Relaxed crystal structures

Pb2BiTe4 (R-3m), relaxed in r2SCAN:
{"group": "R-3m", "cell": {"a": 4.444, "c": 43.767}, "sites": [["Bi", "3a", 0, 0, 0], ["Pb", "6c", 0, 0, 0.4302], ["Te", "6c", 0, 0, 0.1344], ["Te", "6c", 0, 0, 0.2914]]}

Pb4Bi3Te9 (R-3m), relaxed in r2SCAN:
{"group": "R-3m", "cell": {"a": 4.472, "c": 98.83}, "sites": [["Bi", "3a", 0, 0, 0], ["Bi", "6c", 0, 0, 0.4397], ["Pb", "6c", 0, 0, 0.3759], ["Pb", "6c", 0, 0, 0.1866], ["Te", "6c", 0, 0, 0.3149], ["Te", "6c", 0, 0, 0.059], ["Te", "6c", 0, 0, 0.2438], ["Te", "6c", 0, 0, 0.1271], ["Te", "3b", 0, 0, 0.5]]}

Pb2Bi2Te5 (P-3m1), relaxed in r2SCAN:
{"group": "P-3m1", "cell": {"a": 4.47, "c": 19.038}, "sites": [["Te", "1a", 0, 0, 0], ["Bi", "2d", "1/3", "2/3", 0.1057], ["Te", "2d", "1/3", "2/3", 0.8056], ["Pb", "2c", 0, 0, 0.3349], ["Te", "2d", "1/3", "2/3", 0.4181]]}

Pb7Bi2Te10 (R-3m), relaxed in r2SCAN:
{"group": "R-3m", "cell": {"a": 4.548, "c": 113.426}, "sites": [["Pb", "3a", 0, 0, 0], ["Pb", "6c", 0, 0, 0.3671], ["Pb", "6c", 0, 0, 0.2656], ["Pb", "6c", 0, 0, 0.4729], ["Bi", "6c", 0, 0, 0.1021], ["Te", "6c", 0, 0, 0.3164], ["Te", "6c", 0, 0, 0.0507], ["Te", "6c", 0, 0, 0.4179], ["Te", "6c", 0, 0, 0.2168], ["Te", "6c", 0, 0, 0.1532]]}

Pb9Te10 (R-3m), relaxed in r2SCAN:
{"group": "R-3m", "cell": {"a": 4.55, "c": 111.286}, "sites": [["Pb", "3a", 0, 0, 0], ["Pb", "6c", 0, 0, 0.368], ["Pb", "6c", 0, 0, 0.264], ["Pb", "6c", 0, 0, 0.4735], ["Pb", "6c", 0, 0, 0.1044], ["Te", "6c", 0, 0, 0.3162], ["Te", "6c", 0, 0, 0.0514], ["Te", "6c", 0, 0, 0.419], ["Te", "6c", 0, 0, 0.2132], ["Te", "6c", 0, 0, 0.1547]]}

Pb5Sn4Te10 (R-3m), relaxed in r2SCAN:
{"group": "R-3m", "cell": {"a": 4.469, "c": 112.461}, "sites": [["Pb", "3a", 0, 0, 0], ["Pb", "6c", 0, 0, 0.3682], ["Sn", "6c", 0, 0, 0.2644], ["Pb", "6c", 0, 0, 0.4727], ["Sn", "6c", 0, 0, 0.1026], ["Te", "6c", 0, 0, 0.316], ["Te", "6c", 0, 0, 0.052], ["Te", "6c", 0, 0, 0.4175], ["Te", "6c", 0, 0, 0.2165], ["Te", "6c", 0, 0, 0.1536]]}

Pb7Ge2Te10 (R-3m), relaxed in r2SCAN:
{"group": "R-3m", "cell": {"a": 4.445, "c": 110.748}, "sites": [["Pb", "3a", 0, 0, 0], ["Pb", "6c", 0, 0, 0.369], ["Pb", "6c", 0, 0, 0.2618], ["Pb", "6c", 0, 0, 0.4724], ["Ge", "6c", 0, 0, 0.1048], ["Te", "6c", 0, 0, 0.3157], ["Te", "6c", 0, 0, 0.0528], ["Te", "6c", 0, 0, 0.4216], ["Te", "6c", 0, 0, 0.2157], ["Te", "6c", 0, 0, 0.1539]]}

Pb5Sn4Te10 (C2/m), relaxed in r2SCAN:
{"group": "C2/m", "cell": {"a": 7.996, "b": 4.552, "c": 35.762, "beta": 90.85}, "sites": [["Pb", "2a", 0, 0, 0], ["Pb", "4i", 0.3569, 0, 0.1065], ["Pb", "4i", 0.4339, 0, 0.4185], ["Sn", "4i", 0.0708, 0, 0.3124], ["Sn", "4i", 0.2841, 0, 0.7892], ["Te", "4i", 0.0196, 0, 0.1598], ["Te", "4i", 0.097, 0, 0.4663], ["Te", "4i", 0.277, 0, 0.6397], ["Te", "4i", 0.327, 0, 0.9468], ["Te", "4i", 0.3694, 0, 0.2602]]}

Pb5Sn4Te10 (C2/m), relaxed in PBEsol:
{"group": "C2/m", "cell": {"a": 7.804, "b": 4.484, "c": 35.395, "beta": 91.45}, "sites": [["Pb", "2a", 0, 0, 0], ["Pb", "4i", 0.353, 0, 0.1069], ["Pb", "4i", 0.4417, 0, 0.4191], ["Sn", "4i", 0.0692, 0, 0.3129], ["Sn", "4i", 0.2907, 0, 0.7887], ["Te", "4i", 0.0247, 0, 0.1603], ["Te", "4i", 0.1095, 0, 0.467], ["Te", "4i", 0.2656, 0, 0.6396], ["Te", "4i", 0.3254, 0, 0.9467], ["Te", "4i", 0.3773, 0, 0.2605]]}

Pb5Sn4Te10 (R-3m), relaxed in r2SCAN:
{"group": "R-3m", "cell": {"a": 4.481, "c": 110.741}, "sites": [["Pb", "3a", 0, 0, 0], ["Pb", "6c", 0, 0, 0.3685], ["Pb", "6c", 0, 0, 0.2629], ["Sn", "6c", 0, 0, 0.4728], ["Sn", "6c", 0, 0, 0.1051], ["Te", "6c", 0, 0, 0.3158], ["Te", "6c", 0, 0, 0.0527], ["Te", "6c", 0, 0, 0.4212], ["Te", "6c", 0, 0, 0.213], ["Te", "6c", 0, 0, 0.1533]]}
